Relaxed point defects in RbThZrP3 (P21/m)

Each is one defect in a periodic cell, named by the atoms that it adds and removes. Nearby atoms may have rearranged, and its site needn't be the most stable one. Unless it was free, the lattice is the bulk crystal's, which may come from another functional.

Zr in place of one P atom (P23Rb8Th8Zr9, charge +5, atomic moments summing to 0.9 μB), loosely relaxed in r2SCAN:
48
Lattice="7.0214 -8.1233 0.0223 7.0214 8.1233 0.0223 -0.0227 0 11.1522" pbc="T T T"
Rb 5.289 -3.091 0.04
Rb 5.215 0.94 0.031
Rb 5.221 5.151 0.031
Rb 12.311 1.061 0.061
P 8.005 -3.123 2.486
P 7.732 1.029 2.465
P 0.988 1.091 2.47
P 10.972 3.047 2.544
P 7.732 5.062 2.463
P 3.996 -1.071 2.585
P 11.019 -0.968 2.606
Zr 9.486 -5.074 2.685
Zr 2.891 -3.116 3.829
Zr 9.916 1.084 3.849
Th 6.459 -1.005 3.869
Th 6.484 3.049 3.89
Th 6.46 7.095 3.866
Th 6.274 -5.074 3.961
Zr 3.011 0.533 4.248
Zr 10.033 -2.563 4.272
P 9.172 -5.077 5.277
P 8.851 3.043 5.531
P 5.153 -3.055 5.568
P 1.859 -1.179 5.625
P 8.879 -0.85 5.644
P 5.229 0.976 5.583
P 12.176 1.026 5.589
P 5.227 5.116 5.587
Th 7.604 -7.129 7.28
Th 7.603 -3.023 7.279
Zr 4.139 -1.073 7.337
Zr 11.108 3.048 7.275
Zr 4.144 3.051 7.259
Zr 11.161 -0.958 7.359
Th 7.591 1.083 7.399
Th 7.593 5.006 7.395
P 10.113 -3.042 8.501
P 3.093 1.013 8.474
P 6.283 -5.076 8.582
P 3.109 -3.068 8.556
P 10.13 1.037 8.575
P 6.319 -1.042 8.693
P 6.32 7.135 8.689
P 6.208 3.047 8.773
Rb 8.697 -5.082 10.667
Rb 1.836 -1.049 11.066
Rb 8.861 -0.981 11.089
Rb 8.798 3.044 11.098

Zr in place of one P atom (P23Rb8Th8Zr9, charge +7), loosely relaxed in r2SCAN:
48
Lattice="7.0214 -8.1233 0.0223 7.0214 8.1233 0.0223 -0.0227 0 11.1522" pbc="T T T"
Rb 5.271 -3.095 0.034
Rb 12.291 1.067 0.054
P 8.02 -3.136 2.469
P 7.739 1.033 2.47
P 1 1.102 2.454
P 10.954 3.046 2.527
P 7.741 5.058 2.468
P 3.965 -1.032 2.584
P 10.988 -1.004 2.604
Zr 9.413 -5.076 2.746
Zr 2.899 -3.117 3.826
Zr 9.92 1.086 3.848
Th 6.438 7.072 3.849
Th 6.438 -0.983 3.852
Th 6.574 3.049 3.946
Th 6.22 -5.072 3.961
Zr 10.039 -2.524 4.316
Zr 3.017 0.494 4.295
P 9.22 -5.076 5.245
P 8.868 3.043 5.539
P 5.165 -3.043 5.566
P 1.859 -1.206 5.623
P 8.882 -0.823 5.644
P 5.243 0.976 5.579
P 12.187 1.015 5.587
P 5.241 5.115 5.584
Th 7.597 -7.133 7.305
Th 7.596 -3.018 7.305
Zr 4.142 -1.087 7.329
Zr 11.123 3.047 7.27
Zr 4.165 3.052 7.256
Zr 11.165 -0.945 7.351
Th 7.576 1.083 7.447
Th 7.578 5.008 7.442
P 3.113 1.011 8.436
P 3.109 -3.074 8.538
P 10.131 -3.041 8.466
P 6.275 -5.075 8.577
P 10.131 1.042 8.557
P 6.303 -1.061 8.7
P 6.306 7.153 8.695
P 6.196 3.047 8.799
Rb 8.707 -5.082 10.634
Rb 1.841 -1.054 11.043
Rb 8.866 -0.975 11.066
Rb 8.793 3.044 11.094
Rb 5.196 0.918 11.16
Rb 5.204 5.175 11.161

Zr in place of one P atom (P23Rb8Th8Zr9, charge +4, atomic moments summing to 1.5 μB), loosely relaxed in r2SCAN:
48
Lattice="7.0214 -8.1233 0.0223 7.0214 8.1233 0.0223 -0.0227 0 11.1522" pbc="T T T"
Rb 5.292 -3.095 0.041
Rb 5.215 0.95 0.038
Rb 5.219 5.143 0.037
Rb 12.317 1.064 0.063
P 7.978 -3.085 2.475
P 7.734 1.04 2.474
P 0.96 1.052 2.456
P 7.735 5.05 2.473
P 4.012 -1.091 2.574
P 11.036 -0.945 2.596
P 11.003 3.046 2.563
Zr 9.477 -5.076 2.662
Zr 2.911 -3.126 3.833
Th 6.466 -1.012 3.87
Zr 9.934 1.094 3.855
Th 6.477 3.047 3.898
Th 6.468 7.105 3.869
Th 6.374 -5.075 3.953
Zr 10.035 -2.571 4.236
Zr 3.015 0.542 4.213
P 9.13 -5.077 5.312
P 8.85 3.044 5.536
P 5.147 -3.056 5.569
P 1.858 -1.168 5.621
P 8.879 -0.861 5.642
P 5.213 0.98 5.588
P 12.168 1.026 5.591
P 5.21 5.11 5.588
Th 7.61 -7.118 7.266
Th 7.609 -3.035 7.265
Zr 4.134 -1.078 7.335
Zr 4.117 3.05 7.271
Zr 11.119 3.047 7.267
Zr 11.155 -0.953 7.355
Th 7.583 1.073 7.389
Th 7.586 5.017 7.386
P 10.104 -3.036 8.52
P 3.083 1.007 8.495
P 6.283 -5.076 8.591
P 3.098 -3.072 8.557
P 10.119 1.042 8.578
P 6.315 -1.048 8.69
P 6.315 7.141 8.686
P 6.214 3.048 8.762
Rb 8.692 -5.079 10.684
Rb 1.835 -1.06 11.072
Rb 8.861 -0.97 11.096
Rb 8.806 3.043 11.107

Zr in place of one P atom (P23Rb8Th8Zr9, charge +6, atomic moments summing to 0.5 μB), loosely relaxed in r2SCAN:
48
Lattice="7.0214 -8.1233 0.0223 7.0214 8.1233 0.0223 -0.0227 0 11.1522" pbc="T T T"
Rb 5.279 -3.087 0.05
Rb 12.3 1.062 0.069
P 8.009 -3.148 2.489
P 7.738 1.035 2.468
P 0.992 1.111 2.487
P 10.973 3.044 2.549
P 7.742 5.059 2.467
P 3.973 -1.017 2.591
P 11.006 -1.004 2.605
Zr 9.485 -5.067 2.665
Zr 2.906 -3.104 3.827
Th 6.444 -0.981 3.865
Zr 9.927 1.071 3.851
Th 6.579 3.05 3.946
Th 6.453 7.085 3.862
Th 6.262 -5.078 3.969
Zr 10.03 -2.583 4.288
Zr 2.974 0.543 4.281
P 9.182 -5.073 5.253
P 8.871 3.047 5.543
P 5.153 -3.041 5.561
P 1.855 -1.195 5.62
P 8.877 -0.851 5.63
P 5.223 0.994 5.575
P 12.172 1.01 5.584
P 5.236 5.104 5.588
Zr 4.144 3.056 7.247
Th 7.596 -7.139 7.277
Th 7.605 -3.016 7.273
Zr 4.131 -1.079 7.328
Zr 11.124 3.052 7.273
Zr 11.149 -0.959 7.35
Th 7.587 1.057 7.41
Th 7.589 5.029 7.42
P 10.111 -3.048 8.497
P 3.094 1.018 8.46
P 6.286 -5.074 8.577
P 3.113 -3.074 8.557
P 10.132 1.043 8.568
P 6.302 -1.06 8.689
P 6.301 7.15 8.691
P 6.202 3.044 8.773
Rb 8.678 -5.085 10.673
Rb 1.833 -1.037 11.065
Rb 8.859 -0.989 11.083
Rb 5.213 0.91 11.149
Rb 8.8 3.043 11.104
Rb 5.217 5.174 11.155

Zr in place of one Rb atom (P24Rb7Th8Zr9, charge +3), relaxed in r2SCAN:
48
Lattice="7.0214 -8.1233 0.0223 7.0214 8.1233 0.0223 -0.0227 0 11.1522" pbc="T T T"
Rb 5.186 -3.027 0.029
Rb 12.209 0.994 0.051
Zr 8.848 -5.079 1.168
P 7.815 -6.976 2.324
P 7.813 -3.184 2.324
P 7.739 0.976 2.451
P 3.881 3.044 2.469
P 7.739 5.109 2.45
P 3.936 -0.992 2.587
P 10.962 -1.047 2.606
P 10.953 3.042 2.609
Zr 2.903 -3.034 3.822
Zr 9.925 0.996 3.844
Th 6.505 3.045 3.839
Th 6.403 -1.017 3.872
Th 6.407 7.107 3.87
Th 6.317 -5.078 3.997
Zr 9.988 -2.969 4.001
Zr 2.966 0.941 3.979
P 8.865 -1.062 5.525
P 1.846 -0.975 5.505
P 5.127 1.034 5.52
P 8.88 3.042 5.537
P 5.126 5.054 5.521
P 8.882 -5.081 5.594
P 5.133 -3.04 5.585
P 12.153 1.006 5.605
Zr 11.107 -1.057 7.318
Zr 4.085 -0.975 7.298
Th 7.612 1.022 7.263
Zr 4.069 3.046 7.307
Zr 11.113 3.045 7.332
Th 7.613 5.064 7.262
Th 7.6 -7.098 7.37
Th 7.599 -3.063 7.37
P 3.076 -3.02 8.514
P 10.097 0.985 8.536
P 10.083 -3.076 8.638
P 3.062 1.042 8.616
P 6.279 3.045 8.641
P 6.252 -0.98 8.653
P 6.252 7.068 8.652
P 6.249 -5.079 8.751
Rb 1.786 -1.046 11.029
Rb 8.807 -0.992 11.052
Rb 8.808 3.042 11.073
Rb 5.24 1.003 11.158
Rb 5.241 5.084 11.159
